Relaxed point defects in Cu2ZnGeSeS3 (Cm)

Each is one defect in a periodic cell, named by the atoms that it adds and removes. Nearby atoms may have rearranged, and its site needn't be the most stable one. Unless it was free, the lattice is the bulk crystal's, which may come from another functional.

Zn in place of one Ge atom (Cu12Ge5S18Se6Zn7, charge -2), loosely relaxed in r2SCAN:
48
Lattice="7.5701 -3.7703 -5.3862 -7.6195 3.7703 -5.3846 7.5948 7.5405 -0.0008" pbc="T T T"
S 1.863 1.935 -9.51
S 5.642 5.732 -9.531
Zn 5.707 3.733 -8.243
Ge 1.832 3.763 -8.167
Ge 5.621 7.556 -8.178
Zn 1.97 0.002 -8.131
S 3.767 -0.006 -6.766
S 0.015 3.765 -6.81
S 7.605 3.772 -6.813
Se -0.071 7.547 -6.751
S 3.799 7.543 -6.838
Se 7.519 7.535 -6.767
Se 7.543 -0.003 -6.733
Se -3.882 3.778 -6.729
Se 3.733 3.779 -6.739
Se 11.317 3.767 -6.745
Cu 7.598 -1.983 -5.392
Cu 3.766 -1.775 -5.378
Cu 3.771 1.747 -5.376
Cu 11.371 1.751 -5.392
Cu -0.023 1.982 -5.383
Cu 7.583 1.965 -5.412
Cu -0.022 5.517 -5.384
Cu 7.576 5.528 -5.392
Cu -3.81 5.799 -5.391
Cu 3.782 5.776 -5.398
Cu 3.784 9.277 -5.381
Cu -0.019 9.54 -5.39
S -1.924 1.901 -4.167
S 5.679 1.949 -4.154
S -1.917 5.662 -4.171
S 1.878 5.732 -4.151
S 5.675 -1.935 -4.143
S 1.871 1.848 -4.123
S 9.476 1.833 -4.124
S 5.677 5.592 -4.134
S 9.455 5.724 -4.126
S 1.875 9.37 -4.137
Zn 5.727 7.597 -2.855
Ge 1.834 0.027 -2.778
Zn 5.718 0.013 -2.801
Zn -1.981 3.785 -2.801
Zn 1.867 3.796 -2.754
Ge 5.644 3.767 -2.79
Zn 9.514 3.782 -2.809
Ge 1.845 7.548 -2.785
S 3.832 3.784 -1.454
S 0.025 0.005 -1.418

Ge in place of one S atom (Cu12Ge7S17Se6Zn6, charge -2), relaxed in r2SCAN:
48
Lattice="7.5701 -3.7703 -5.3862 -7.6195 3.7703 -5.3846 7.5948 7.5405 -0.0008" pbc="T T T"
Ge 1.878 1.871 -9.837
S 5.636 5.748 -9.496
Zn 1.884 0.081 -8.264
Ge 1.799 3.661 -8.302
Zn 5.647 3.799 -8.165
Ge 5.639 0.106 -8.128
Ge 5.599 7.561 -8.122
S 3.771 0.007 -6.797
S 7.593 3.725 -6.808
Se -3.847 3.755 -6.777
S 0.014 3.815 -6.799
Se 11.341 3.757 -6.765
S 3.781 7.566 -6.773
Se 3.687 3.814 -6.747
Se -0.062 7.557 -6.744
Se 7.511 7.557 -6.722
Se 7.529 -0.133 -6.622
Cu 7.412 -2.179 -5.374
Cu 3.737 -1.784 -5.426
Cu 3.775 1.79 -5.411
Cu 11.363 1.755 -5.374
Cu 7.604 1.935 -5.392
Cu -0.023 2.037 -5.384
Cu 0.054 5.537 -5.378
Cu 7.597 5.52 -5.438
Cu -3.651 5.794 -5.448
Cu 3.758 5.77 -5.385
Cu 3.768 9.322 -5.337
Cu -0.023 9.524 -5.349
S 5.672 1.95 -4.154
S 5.69 5.631 -4.204
S -1.845 5.7 -4.166
S 9.449 5.731 -4.154
S 5.587 -1.956 -4.114
S 1.876 1.845 -4.124
S 9.484 1.914 -4.096
S -1.924 2.006 -4.122
S 1.899 5.643 -4.082
S 1.865 9.316 -4.086
Zn 5.719 7.572 -2.884
Ge 1.843 0.013 -2.786
Zn 5.782 0.019 -2.797
Ge 5.666 3.814 -2.825
Zn 9.525 3.808 -2.803
Ge 1.84 7.494 -2.769
Zn 1.924 3.727 -2.691
S 7.585 7.465 -1.485
S 3.895 3.774 -1.429

Ge in place of one S atom (Cu12Ge7S17Se6Zn6, charge -1, atomic moments summing to 0.7 μB), relaxed in r2SCAN:
48
Lattice="7.5701 -3.7703 -5.3862 -7.6195 3.7703 -5.3846 7.5948 7.5405 -0.0008" pbc="T T T"
Ge 1.84 1.837 -9.78
S 5.645 5.747 -9.503
Ge 1.814 3.69 -8.253
Zn 1.93 0.053 -8.21
Zn 5.653 3.811 -8.153
Ge 5.631 7.551 -8.12
S 3.809 -0.017 -6.759
Se -3.856 3.706 -6.781
S 7.585 3.743 -6.799
S 0.017 3.823 -6.789
Se 11.338 3.759 -6.758
S 3.802 7.564 -6.789
Se 7.504 -0.024 -6.729
Se 3.7 3.819 -6.727
Se 7.526 7.546 -6.703
Se -0.069 7.559 -6.734
Cu -3.68 5.734 -5.563
Cu 7.415 -2.089 -5.524
Cu 3.803 -1.801 -5.374
Cu 3.787 1.793 -5.411
Cu 11.363 1.763 -5.361
Cu -0.019 2.033 -5.394
Cu 7.599 1.96 -5.371
Cu 7.602 5.526 -5.406
Cu 3.756 5.787 -5.372
Cu -0.036 5.556 -5.35
Cu 3.763 9.283 -5.318
Cu -0.011 9.53 -5.346
S 5.684 5.606 -4.182
S 9.478 5.722 -4.152
S 5.683 -1.947 -4.108
S 1.882 1.833 -4.139
S 9.481 1.898 -4.094
S -1.917 1.995 -4.134
S 5.67 1.959 -4.136
S -1.954 5.658 -4.134
S 1.863 5.68 -4.112
S 1.867 9.322 -4.072
Zn 5.705 7.557 -2.874
Ge 1.847 0.008 -2.804
Zn 5.79 0.027 -2.793
Zn 1.927 3.744 -2.769
Ge -1.979 3.827 -2.763
Ge 5.67 3.807 -2.806
Zn 9.528 3.796 -2.798
Ge 1.831 7.504 -2.757
S 7.6 7.462 -1.495
S 3.867 3.808 -1.45

Ge in place of one Se atom (Cu12Ge7S18Se5Zn6, charge -2), relaxed in r2SCAN:
48
Lattice="7.5701 -3.7703 -5.3862 -7.6195 3.7703 -5.3846 7.5948 7.5405 -0.0008" pbc="T T T"
S 1.828 1.964 -9.54
S 5.627 5.743 -9.533
Ge 1.817 3.78 -8.2
Zn 5.706 3.826 -8.24
Zn 1.723 0 -8.086
Ge 5.769 7.559 -8.01
S 3.76 0.022 -6.814
S 7.615 3.717 -6.844
Se -3.869 3.763 -6.757
S 0.009 3.844 -6.848
Se 3.721 3.768 -6.768
Se 11.353 3.784 -6.811
S 3.762 7.52 -6.842
Se 7.496 -0.016 -6.748
Se -0.091 7.565 -6.742
Ge 7.569 7.531 -6.512
Cu -0.006 2.042 -5.471
Cu 7.539 -2.028 -5.379
Cu 3.755 -1.765 -5.42
Cu 3.77 1.759 -5.381
Cu 11.379 1.793 -5.413
Cu 7.567 1.977 -5.385
Cu 7.583 5.492 -5.443
Cu -0.017 5.55 -5.361
Cu -3.83 5.73 -5.365
Cu 3.803 5.767 -5.401
Cu 3.805 9.257 -5.407
Cu -0.029 9.561 -5.372
S 9.47 1.847 -4.16
S -1.869 1.98 -4.208
S 5.714 5.549 -4.178
S 1.903 9.365 -4.166
S 5.625 -1.961 -4.15
S 1.874 1.86 -4.123
S 5.658 1.949 -4.141
S -1.929 5.603 -4.124
S 1.895 5.698 -4.139
S 9.467 5.693 -4.135
Zn 5.727 -0.038 -2.858
Zn 5.766 7.545 -2.922
Ge 1.844 0.004 -2.807
Ge -2.009 3.757 -2.767
Zn 1.914 3.772 -2.772
Ge 5.595 3.777 -2.755
Zn 9.514 3.773 -2.791
Ge 1.85 7.555 -2.819
S 0.028 0.005 -1.454
S 3.787 3.754 -1.379

Ge in place of one Se atom (Cu12Ge7S18Se5Zn6, charge -1, atomic moments summing to 0.6 μB), relaxed in r2SCAN:
48
Lattice="7.5701 -3.7703 -5.3862 -7.6195 3.7703 -5.3846 7.5948 7.5405 -0.0008" pbc="T T T"
S 1.85 1.954 -9.56
S 5.614 5.735 -9.546
Ge 1.813 3.757 -8.204
Zn 5.682 3.819 -8.244
Zn 1.776 -0.016 -8.139
Ge 5.74 7.54 -8.069
S 3.776 7.527 -6.855
S 3.795 0.013 -6.832
S 0 3.74 -6.834
Se -3.866 3.764 -6.754
Se 3.709 3.767 -6.765
S 7.593 3.815 -6.842
Se 11.309 3.779 -6.774
Se 7.516 0.003 -6.739
Se -0.093 7.531 -6.746
Ge 0.009 0.014 -6.566
Cu 7.554 -2.024 -5.383
Cu 3.775 -1.762 -5.414
Cu 3.783 1.75 -5.396
Cu 11.351 1.776 -5.402
Cu -0.006 2.024 -5.35
Cu 7.562 2.032 -5.434
Cu -0.018 5.489 -5.399
Cu 7.587 5.51 -5.352
Cu -3.815 5.75 -5.393
Cu 3.781 5.774 -5.415
Cu 3.806 9.261 -5.417
Cu -0.036 9.532 -5.379
S 5.647 -1.958 -4.151
S 9.444 1.831 -4.155
S 5.672 1.95 -4.151
S 1.899 9.362 -4.187
S 1.902 1.849 -4.11
S -1.921 1.983 -4.141
S -1.918 5.606 -4.138
S 5.665 5.576 -4.142
S 1.875 5.715 -4.147
S 9.485 5.712 -4.13
Zn 5.718 -0.032 -2.857
Ge 1.841 0.006 -2.78
Ge -1.974 3.793 -2.762
Zn 1.921 3.794 -2.79
Ge 5.619 3.763 -2.773
Zn 9.517 3.762 -2.795
Ge 1.842 7.57 -2.823
Zn 5.726 7.555 -2.849
S 0.022 -0.004 -1.437
S 3.815 3.767 -1.416

Ge in place of one Cu atom (Cu11Ge7S18Se6Zn6, charge +3), loosely relaxed in r2SCAN:
48
Lattice="7.5701 -3.7703 -5.3862 -7.6195 3.7703 -5.3846 7.5948 7.5405 -0.0008" pbc="T T T"
S 1.846 1.937 -9.548
S 5.643 5.691 -9.544
Zn 1.872 -0.122 -8.17
Zn 5.684 3.761 -8.189
Ge 1.799 3.888 -8.112
Ge 5.642 7.431 -8.128
S 3.77 0.04 -6.814
Se 7.525 0.093 -6.752
S 7.585 3.748 -6.817
S -0.007 3.776 -6.794
S 3.823 7.536 -6.831
Se -3.847 3.719 -6.735
Se 3.708 3.772 -6.738
Se 11.289 3.757 -6.722
Se -0.05 7.547 -6.738
Se 7.53 7.539 -6.726
Ge 7.575 -1.914 -5.464
Cu 3.783 -1.756 -5.436
Cu 11.377 1.744 -5.385
Cu 3.763 1.78 -5.371
Cu -0.021 1.994 -5.406
Cu -0.038 5.536 -5.377
Cu 7.597 5.497 -5.398
Cu -3.828 5.72 -5.419
Cu 3.788 5.771 -5.372
Cu 3.798 9.238 -5.368
Cu -0.024 9.507 -5.37
Cu 7.585 2.05 -5.331
S 5.678 -1.919 -4.177
S 9.486 5.736 -4.164
S 1.889 9.324 -4.152
S 1.857 1.839 -4.142
S -1.907 1.928 -4.145
S 9.486 1.855 -4.144
S 5.655 1.991 -4.144
S -1.942 5.587 -4.145
S 5.701 5.608 -4.14
S 1.867 5.706 -4.147
Zn 2.066 3.775 -2.858
Ge 1.937 0.018 -2.831
Zn 5.744 0.124 -2.78
Ge -2.063 3.752 -2.841
Ge 5.663 3.801 -2.767
Zn 9.531 3.805 -2.81
Ge 1.831 7.517 -2.778
Zn 5.613 7.534 -2.836
S 3.86 3.764 -1.405
S 7.616 7.501 -1.389

Ge in place of one Cu atom (Cu11Ge7S18Se6Zn6, charge +1), loosely relaxed in r2SCAN:
48
Lattice="7.5701 -3.7703 -5.3862 -7.6195 3.7703 -5.3846 7.5948 7.5405 -0.0008" pbc="T T T"
S 5.646 5.78 -9.534
S 2.066 2.052 -9.395
Zn 1.94 0.01 -8.151
Zn 5.71 3.811 -8.202
Ge 1.874 3.887 -8.097
Ge 5.544 7.55 -8.1
S 3.837 0.014 -6.786
S 7.6 3.717 -6.812
Se 11.34 3.749 -6.807
S 0.032 3.79 -6.802
S 3.746 7.546 -6.755
Se 7.505 7.55 -6.76
Se 7.533 -0.132 -6.656
Se -3.954 3.815 -6.715
Se 3.772 3.82 -6.709
Se -0.079 7.562 -6.721
Cu 3.775 -1.819 -5.495
Cu 3.821 1.791 -5.399
Cu 11.381 1.773 -5.38
Cu 7.593 1.936 -5.39
Cu -0.006 1.994 -5.419
Cu 0.001 5.543 -5.396
Cu 7.575 5.499 -5.438
Cu -3.696 5.807 -5.387
Cu 3.706 5.779 -5.355
Cu 3.733 9.332 -5.386
Cu -0.026 9.616 -5.406
Ge 7.562 -2.394 -5.219
S 1.895 1.856 -4.19
S -1.933 1.99 -4.211
S 5.655 5.545 -4.224
S 9.486 5.686 -4.241
S 9.489 1.876 -4.131
S 5.69 1.964 -4.128
S -1.853 5.588 -4.088
S 1.847 5.695 -4.096
S 1.85 9.395 -4.122
S 5.435 -1.852 -3.968
Zn 5.608 7.532 -3.015
Ge 1.897 -0.017 -2.935
Ge -1.95 3.742 -2.773
Zn 1.956 3.74 -2.773
Ge 5.656 3.8 -2.789
Zn 9.502 3.823 -2.804
Ge 1.826 7.541 -2.784
Zn 5.7 0.13 -2.693
S 7.586 7.32 -1.797
S 3.858 3.789 -1.42

Ge in place of one Cu atom (Cu11Ge7S18Se6Zn6, charge +2, atomic moments summing to 0.8 μB), loosely relaxed in r2SCAN:
48
Lattice="7.5701 -3.7703 -5.3862 -7.6195 3.7703 -5.3846 7.5948 7.5405 -0.0008" pbc="T T T"
S 5.647 5.728 -9.539
S 1.984 1.988 -9.434
Zn 1.894 -0.06 -8.152
Zn 5.69 3.786 -8.195
Ge 1.843 3.873 -8.095
Ge 5.602 7.485 -8.119
S 3.804 0.018 -6.803
Se 7.527 0.085 -6.764
Se 11.314 3.745 -6.757
S 0.014 3.767 -6.796
S 7.592 3.756 -6.82
S 3.789 7.531 -6.802
Se -3.893 3.759 -6.726
Se 3.744 3.79 -6.712
Se -0.066 7.535 -6.729
Se 7.512 7.539 -6.731
Cu 3.765 -1.791 -5.457
Ge 7.574 -2.02 -5.402
Cu 11.381 1.746 -5.383
Cu 3.789 1.772 -5.384
Cu -0.016 1.988 -5.404
Cu -0.025 5.524 -5.384
Cu 7.589 5.5 -5.4
Cu -3.79 5.766 -5.422
Cu 3.772 5.772 -5.365
Cu 3.776 9.271 -5.38
Cu -0.02 9.524 -5.379
Cu 7.588 2.038 -5.34
S 1.877 1.831 -4.161
S -1.92 1.957 -4.171
S 5.684 5.578 -4.166
S 9.484 5.704 -4.183
S 5.536 -1.906 -4.06
S 9.491 1.846 -4.137
S 5.668 1.969 -4.134
S -1.916 5.603 -4.139
S 1.864 5.717 -4.145
S 1.879 9.361 -4.136
Ge 1.907 -0.01 -2.862
Zn 2.012 3.771 -2.854
Zn 5.622 7.533 -2.902
Ge -2.019 3.767 -2.829
Ge 5.66 3.79 -2.773
Zn 9.514 3.791 -2.804
Ge 1.834 7.533 -2.782
Zn 5.725 0.108 -2.743
S 7.606 7.389 -1.569
S 3.844 3.779 -1.429

Ge in place of one Zn atom (Cu12Ge7S18Se6Zn5, charge +2), relaxed in r2SCAN:
48
Lattice="7.5701 -3.7703 -5.3862 -7.6195 3.7703 -5.3846 7.5948 7.5405 -0.0008" pbc="T T T"
S 1.858 1.89 -9.519
S 5.655 5.716 -9.546
Ge 1.914 -0.002 -8.182
Zn 5.692 3.781 -8.191
Ge 5.571 7.551 -8.237
Ge 1.825 3.818 -8.105
S 3.79 0.012 -6.805
Se -3.875 3.769 -6.76
S -0.004 3.762 -6.807
S 7.594 3.779 -6.812
S 3.82 7.538 -6.81
Se -0.044 0.008 -6.747
Se 7.503 0.006 -6.719
Se 3.731 3.773 -6.72
Se 11.324 3.775 -6.73
Se -0.074 7.522 -6.737
Cu 7.601 -2.031 -5.395
Cu 3.771 -1.76 -5.398
Cu 11.377 1.743 -5.384
Cu 3.771 1.757 -5.375
Cu -0.02 2 -5.381
Cu 7.581 2.011 -5.38
Cu -0.018 5.51 -5.384
Cu 7.585 5.514 -5.372
Cu -3.817 5.741 -5.398
Cu 3.778 5.773 -5.385
Cu 3.764 9.313 -5.411
Cu -0.005 9.518 -5.413
S 5.686 -1.922 -4.161
S -1.936 1.927 -4.157
S 1.87 5.741 -4.154
S 1.872 9.407 -4.16
S 1.871 1.838 -4.13
S 9.475 1.807 -4.135
S 5.674 1.957 -4.148
S -1.923 5.6 -4.144
S 5.673 5.596 -4.142
S 9.475 5.722 -4.14
Ge 1.844 0.007 -2.791
Zn 5.717 0.025 -2.812
Ge -1.903 3.766 -2.837
Zn 1.92 3.789 -2.8
Ge 5.634 3.777 -2.777
Zn 9.511 3.781 -2.805
Zn 5.726 7.526 -2.803
Ge 1.848 7.506 -2.735
S 0.037 -0.006 -1.443
S 3.822 3.767 -1.419

Zn in place of one Cu atom (Cu23Ge12S36Se12Zn13, charge +1), relaxed in r2SCAN:
96
Lattice="11.4169 0 5.3842 -0.0495 -7.5405 -10.7708 -0.0495 7.5405 -10.7708" pbc="T T T"
Zn 1.861 -0.048 -18.95
S 3.751 0.001 -17.58
Se 7.455 -0.006 -17.51
Cu -0.064 -2.01 -16.156
Cu 3.729 -1.772 -16.161
Cu 3.73 1.757 -16.152
Cu -0.073 2.007 -16.147
S 5.622 -1.947 -14.913
S 1.827 -1.816 -14.915
S 1.827 1.825 -14.91
S 5.625 1.948 -14.914
Zn 1.933 -3.763 -13.613
Zn 5.668 -0.001 -13.583
Zn 1.882 3.774 -13.578
Ge 1.798 0.005 -13.548
Ge 9.399 -0.043 -13.534
S 3.786 -3.769 -12.197
S -0.023 0.006 -12.2
S 7.581 0.005 -12.202
S 3.778 3.767 -12.2
Se 7.5 -3.767 -12.126
Se 3.697 0.002 -12.122
Se 11.298 0.008 -12.117
Se 7.491 3.763 -12.124
Cu 3.761 -5.553 -10.797
Cu 3.763 -2.006 -10.776
Cu 7.552 -1.766 -10.777
Cu -0.044 1.761 -10.77
Cu 7.549 1.756 -10.768
Cu 3.754 2.001 -10.776
Cu 3.76 5.519 -10.771
Cu -0.047 5.748 -10.767
Cu -0.038 -1.731 -10.747
S 5.641 -5.712 -9.529
S 1.875 -5.594 -9.506
S 9.449 -1.95 -9.525
S 1.86 -1.932 -9.531
S 5.652 -1.817 -9.529
S 5.646 1.822 -9.527
S 1.853 1.956 -9.537
S 9.442 1.954 -9.528
S 1.853 5.583 -9.531
S 5.65 5.718 -9.53
Zn 5.679 -3.759 -8.203
Ge 9.365 -3.777 -8.193
Zn 1.91 0.028 -8.196
Ge 5.62 0.004 -8.166
Zn 9.491 0.012 -8.193
Ge 1.824 3.76 -8.162
Zn 5.702 3.77 -8.198
Ge 9.411 3.77 -8.162
Ge 1.807 -3.722 -8.148
S -0.007 -3.77 -6.804
S 7.583 -3.763 -6.809
Se 11.322 -3.7 -6.786
S 3.802 -0.002 -6.812
S 0.004 3.775 -6.814
S 7.598 3.767 -6.811
Se 3.707 -3.774 -6.736
Se 7.52 0.002 -6.74
Se 3.725 3.773 -6.742
Se 11.318 3.768 -6.742
Zn 11.362 -5.718 -5.437
Cu 7.554 -5.538 -5.409
Cu -0.024 -2.003 -5.386
Cu 7.566 -2 -5.387
Cu 3.77 -1.769 -5.388
Cu 3.784 1.764 -5.394
Cu -0.025 1.999 -5.402
Cu 7.572 1.998 -5.392
Cu 7.573 5.523 -5.388
S 1.871 1.831 -4.156
S 9.435 -5.709 -4.121
S 5.666 -1.946 -4.142
S 1.866 -1.813 -4.139
S 9.465 -1.807 -4.148
S 9.467 1.821 -4.149
S 5.673 1.95 -4.144
S 9.469 5.71 -4.15
Ge 5.64 -3.768 -2.784
Zn 9.509 -3.716 -2.793
Ge 1.888 0.014 -2.807
Zn 5.746 0.008 -2.819
Ge 9.44 0.013 -2.779
Ge 5.654 3.77 -2.786
Zn 9.525 3.757 -2.812
S 0.025 -0.035 -1.449
Se 3.759 -0.011 -1.356
S 7.628 -0.003 -1.422
Se 11.345 -0.002 -1.361
Cu 7.596 -1.776 -0.006
Cu 7.594 1.761 -0.005
S 9.493 -1.95 1.242
S 9.496 1.942 1.235
Ge 5.657 -0.001 2.595
Zn 9.495 -0.008 2.554

Cu in place of one Zn atom (Cu25Ge12S36Se12Zn11, charge -1), relaxed in r2SCAN:
96
Lattice="11.4169 0 5.3842 -0.0495 -7.5405 -10.7708 -0.0495 7.5405 -10.7708" pbc="T T T"
Cu 1.884 -0.006 -19.004
S 3.71 -0.001 -17.602
Se -0.077 0.003 -17.548
Se 7.475 0 -17.511
Cu -0.071 -1.971 -16.183
Cu 3.727 -1.745 -16.17
Cu 3.728 1.738 -16.17
S 5.618 -1.948 -14.916
S 1.822 -1.818 -14.916
S 1.82 1.823 -14.916
S 5.617 1.95 -14.917
Zn 1.873 -3.757 -13.58
Ge 1.792 0.002 -13.556
Zn 5.675 0.004 -13.588
Zn 1.869 3.763 -13.577
Ge 9.417 0.002 -13.512
S 3.773 -3.776 -12.193
S -0.027 -0.001 -12.198
S 7.557 0.001 -12.196
S 3.773 3.776 -12.193
Se 7.497 -3.775 -12.124
Se 3.695 0 -12.13
Se 7.496 3.776 -12.124
Cu 3.749 -2.01 -10.771
Cu 7.542 -1.771 -10.774
Cu -0.047 1.763 -10.771
Cu 7.547 1.763 -10.77
Cu 3.744 2 -10.773
Cu 11.338 1.97 -10.796
Cu 3.74 5.526 -10.751
Cu -0.032 -5.785 -10.746
Cu 3.731 -5.531 -10.748
Cu -0.033 5.778 -10.744
S 5.644 -5.724 -9.518
S 1.848 -5.625 -9.499
S 1.846 -1.934 -9.522
S 9.445 -1.946 -9.535
S 5.643 -1.824 -9.522
S 5.641 1.824 -9.522
S 1.847 1.936 -9.52
S 9.446 1.95 -9.532
S 1.851 5.621 -9.503
S 5.645 5.725 -9.516
Ge 1.818 -3.803 -8.199
Zn 5.677 -3.782 -8.19
Ge 9.411 -3.762 -8.165
Zn 1.894 0.001 -8.196
Ge 5.608 0 -8.165
Zn 9.496 0.003 -8.207
Ge 1.82 3.803 -8.196
Zn 5.68 3.785 -8.189
Ge 9.41 3.765 -8.162
S 0.013 -3.773 -6.811
S 7.589 -3.774 -6.811
S 3.796 -0.002 -6.804
S 0.013 3.775 -6.81
S 7.589 3.773 -6.808
Se 3.706 -3.775 -6.74
Se 11.312 -3.78 -6.735
Se 7.517 0 -6.744
Se 3.709 3.774 -6.738
Se 11.311 3.781 -6.731
Cu 7.572 -5.546 -5.384
Cu -0.017 -2.016 -5.385
Cu 7.572 -2.011 -5.385
Cu 3.769 -1.78 -5.391
Cu 11.366 -1.774 -5.39
Cu 3.772 1.767 -5.387
Cu -0.021 2.009 -5.388
Cu 7.567 2.002 -5.386
Cu 7.577 5.537 -5.38
S 9.464 -5.723 -4.13
S 5.667 -1.948 -4.138
S 1.874 -1.824 -4.135
S 9.466 -1.823 -4.137
S 1.872 1.825 -4.136
S 9.465 1.827 -4.137
S 5.668 1.949 -4.137
S 9.465 5.727 -4.129
Ge 5.638 -3.777 -2.778
Zn 9.534 -3.783 -2.806
Ge 1.846 0 -2.771
Zn 5.706 0.001 -2.803
Ge 9.437 0.002 -2.779
Ge 5.639 3.778 -2.777
Zn 9.537 3.79 -2.806
S 0.031 0 -1.417
S 7.617 0 -1.425
Se 3.743 0.002 -1.339
Se 11.335 0 -1.346
Cu 7.593 -1.764 0.009
Cu 7.597 1.758 0.009
S 9.496 -1.948 1.249
S 9.496 1.952 1.247
Ge 5.628 0 2.644
Zn 9.549 0.004 2.584
